Relaxed structures: Fm-3m SrSe(100) on Fm-3m SrO(100)

5 cells of SrSe(100) on 8 of SrO(100), with [031] along [001]; the film is strained by +4.2% and +4.2% in the plane and −1.2% along its normal. The learned potential PET-MAD placed the film on the substrate, for up to three pairs of terminations. DFT then relaxed up to 6 Å on each side of the interface, with the rest of the substrate held and the rest of the film rigid, and the same atoms of each slab alone.

The interface (56 O, 30 Se and 86 Sr atoms), relaxed in r2SCAN+rVV10:
172
Lattice="7.2816 7.2816 0 -7.2816 7.2816 0 0 0 48" pbc="T T F"
Sr 0 0 6.995
Sr -3.641 3.641 6.995
Sr 0 3.641 6.995
Sr 3.64 3.641 6.995
Sr -3.641 7.282 6.995
Sr 0 7.282 6.995
Sr 3.64 7.282 6.995
Sr 0 10.922 6.995
O -1.822 5.457 7.066
O 1.819 5.457 7.066
O -5.462 9.098 7.066
O -1.821 9.098 7.066
O 1.819 9.098 7.066
O 5.46 9.098 7.066
O -1.821 12.738 7.066
O 1.819 12.738 7.066
O -0.001 0.001 9.547
Sr -1.82 1.822 9.545
Sr 1.821 1.822 9.545
O -3.642 3.642 9.547
O -0.001 3.642 9.547
O 3.639 3.642 9.547
Sr -5.461 5.463 9.545
Sr -1.82 5.463 9.545
Sr 1.821 5.463 9.545
Sr 5.462 5.463 9.545
O -3.642 7.283 9.547
O -0.001 7.283 9.547
O 3.639 7.283 9.547
Sr -1.82 9.104 9.545
Sr 1.821 9.104 9.545
O -0.001 10.924 9.547
Sr 0 0 12.127
O -1.82 1.82 12.127
O 1.82 1.82 12.127
Sr -3.641 3.641 12.127
Sr 0 3.641 12.127
Sr 3.641 3.641 12.127
O -5.461 5.461 12.127
O -1.82 5.461 12.127
O 1.82 5.461 12.127
O 5.461 5.461 12.127
Sr -3.641 7.282 12.127
Sr 0 7.282 12.127
Sr 3.641 7.282 12.127
O -1.82 9.102 12.127
O 1.82 9.102 12.127
Sr 0 10.922 12.127
O 0 0 14.701
Sr -1.82 1.82 14.701
Sr 1.82 1.82 14.701
O -3.641 3.641 14.701
O 0 3.641 14.701
O 3.641 3.641 14.701
Sr -5.461 5.461 14.701
Sr -1.82 5.461 14.701
Sr 1.82 5.461 14.701
Sr 5.461 5.461 14.701
O -3.641 7.282 14.701
O 0 7.282 14.701
O 3.641 7.282 14.701
Sr -1.82 9.102 14.701
Sr 1.82 9.102 14.701
O 0 10.922 14.701
Sr 0 0 17.276
O -1.82 1.82 17.276
O 1.82 1.82 17.276
Sr -3.641 3.641 17.276
Sr 0 3.641 17.276
Sr 3.641 3.641 17.276
O -5.461 5.461 17.276
O -1.82 5.461 17.276
O 1.82 5.461 17.276
O 5.461 5.461 17.276
Sr -3.641 7.282 17.276
Sr 0 7.282 17.276
Sr 3.641 7.282 17.276
O -1.82 9.102 17.276
O 1.82 9.102 17.276
Sr 0 10.922 17.276
Sr 1.792 1.842 19.782
Sr -5.435 5.442 19.778
O -3.624 7.324 19.809
O -0.017 14.52 19.813
O -0.024 3.678 19.881
O 3.591 3.671 19.875
Sr -1.809 5.49 19.855
Sr 1.792 5.469 19.895
O 0.052 7.312 19.926
O 3.594 7.254 19.93
Sr -1.799 9.133 19.852
Sr 1.853 9.097 19.891
Sr 5.455 9.074 19.86
O 0.051 10.893 19.875
O 3.669 10.887 19.878
Sr -1.843 12.713 19.858
O 1.711 1.798 22.166
O -5.352 5.479 22.157
O -1.886 5.617 22.314
Sr -3.704 7.377 22.267
O 5.537 8.955 22.324
O -1.829 9.205 22.305
O -1.812 12.631 22.322
Sr 0.065 14.463 22.279
Sr -0.079 3.538 22.444
Sr -3.553 3.754 22.436
Sr -3.705 10.855 22.439
Sr 0.07 10.983 22.434
Sr 3.748 7.229 22.561
Sr -0.107 7.343 22.555
O 1.664 5.39 22.862
O 1.989 9.193 22.862
Sr 1.32 5.212 25.365
Sr 2.339 9.407 25.364
Se -1.804 3.678 25.5
Se -4.616 9.49 25.517
Se 1.003 12.44 25.511
Se 4.084 6.647 25.642
Se -0.424 7.996 25.635
Sr -0.428 0.882 25.721
Sr -3.183 6.48 25.726
Sr -1.81 10.979 25.708
Sr -1.806 3.68 28.627
Se 1.121 5.128 28.62
Sr -4.714 9.541 28.638
Se 2.545 9.517 28.618
Sr 1.1 12.386 28.636
Se -0.34 0.786 28.685
Se -3.274 6.576 28.686
Sr 3.971 6.628 28.679
Sr -0.306 8.018 28.675
Se -1.807 10.965 28.691
Sr -0.351 0.769 31.746
Se -1.807 3.682 31.746
Sr 1.105 5.138 31.746
Sr -3.264 6.595 31.746
Se 4.018 6.595 31.746
Se -0.351 8.051 31.746
Se -4.72 9.507 31.746
Sr 2.562 9.507 31.746
Sr -1.807 10.963 31.746
Se 1.105 12.42 31.746
Se -0.351 0.769 34.832
Sr -1.807 3.682 34.832
Se 1.105 5.138 34.832
Se -3.264 6.595 34.832
Sr 4.018 6.595 34.832
Sr -0.351 8.051 34.832
Sr -4.72 9.507 34.832
Se 2.562 9.507 34.832
Se -1.807 10.963 34.832
Sr 1.105 12.42 34.832
Sr -0.344 0.775 37.935
Se -1.81 3.683 37.91
Sr 1.113 5.144 37.935
Sr -3.256 6.601 37.935
Se 4.015 6.596 37.91
Se -0.354 8.052 37.91
Se -4.723 9.509 37.91
Sr 2.569 9.513 37.935
Sr -1.8 10.97 37.935
Se 1.102 12.421 37.91
Sr -1.808 3.683 40.929
Sr 4.018 6.596 40.929
Sr -0.351 8.052 40.929
Sr -4.72 9.508 40.929
Sr 1.105 12.421 40.929
Se -0.353 0.77 41.012
Se 1.104 5.139 41.012
Se -3.265 6.595 41.012
Se 2.56 9.508 41.012
Se -1.809 10.964 41.012

The strained slab of Fm-3m SrSe(100) alone (30 Se and 30 Sr atoms), relaxed in r2SCAN+rVV10:
60
Lattice="7.2816 7.2816 0 -7.2816 7.2816 0 0 0 28.8" pbc="T T F"
Se -1.806 3.683 6.678
Se 4.019 6.595 6.678
Se -0.35 8.052 6.678
Se -4.719 9.508 6.678
Se 1.107 12.421 6.678
Sr -0.349 0.769 6.761
Sr 1.108 5.138 6.761
Sr -3.261 6.594 6.761
Sr 2.564 9.507 6.761
Sr -1.805 10.963 6.761
Se -0.35 0.772 9.779
Sr -1.805 3.683 9.753
Se 1.106 5.141 9.779
Se -3.263 6.597 9.779
Sr 4.02 6.595 9.753
Sr -0.349 8.052 9.753
Sr -4.718 9.508 9.753
Se 2.562 9.51 9.779
Se -1.807 10.966 9.779
Sr 1.108 12.421 9.753
Sr -0.349 0.769 12.856
Se -1.805 3.682 12.856
Sr 1.107 5.138 12.856
Sr -3.261 6.594 12.856
Se 4.02 6.594 12.856
Se -0.349 8.05 12.856
Se -4.718 9.507 12.856
Sr 2.564 9.507 12.856
Sr -1.805 10.963 12.856
Se 1.107 12.419 12.856
Se -0.349 0.769 15.943
Sr -1.805 3.682 15.943
Se 1.107 5.138 15.943
Se -3.261 6.594 15.943
Sr 4.02 6.594 15.943
Sr -0.349 8.05 15.943
Sr -4.718 9.507 15.943
Se 2.564 9.507 15.943
Se -1.805 10.963 15.943
Sr 1.107 12.419 15.943
Sr -0.341 0.775 19.046
Se -1.808 3.683 19.02
Sr 1.115 5.144 19.046
Sr -3.254 6.6 19.046
Se 4.017 6.596 19.02
Se -0.352 8.052 19.02
Se -4.721 9.508 19.02
Sr 2.571 9.513 19.046
Sr -1.798 10.969 19.046
Se 1.104 12.421 19.02
Sr -1.805 3.683 22.039
Sr 4.02 6.595 22.039
Sr -0.349 8.052 22.039
Sr -4.718 9.508 22.039
Sr 1.107 12.421 22.039
Se -0.351 0.769 22.123
Se 1.106 5.138 22.123
Se -3.263 6.595 22.123
Se 2.562 9.507 22.123
Se -1.807 10.964 22.123
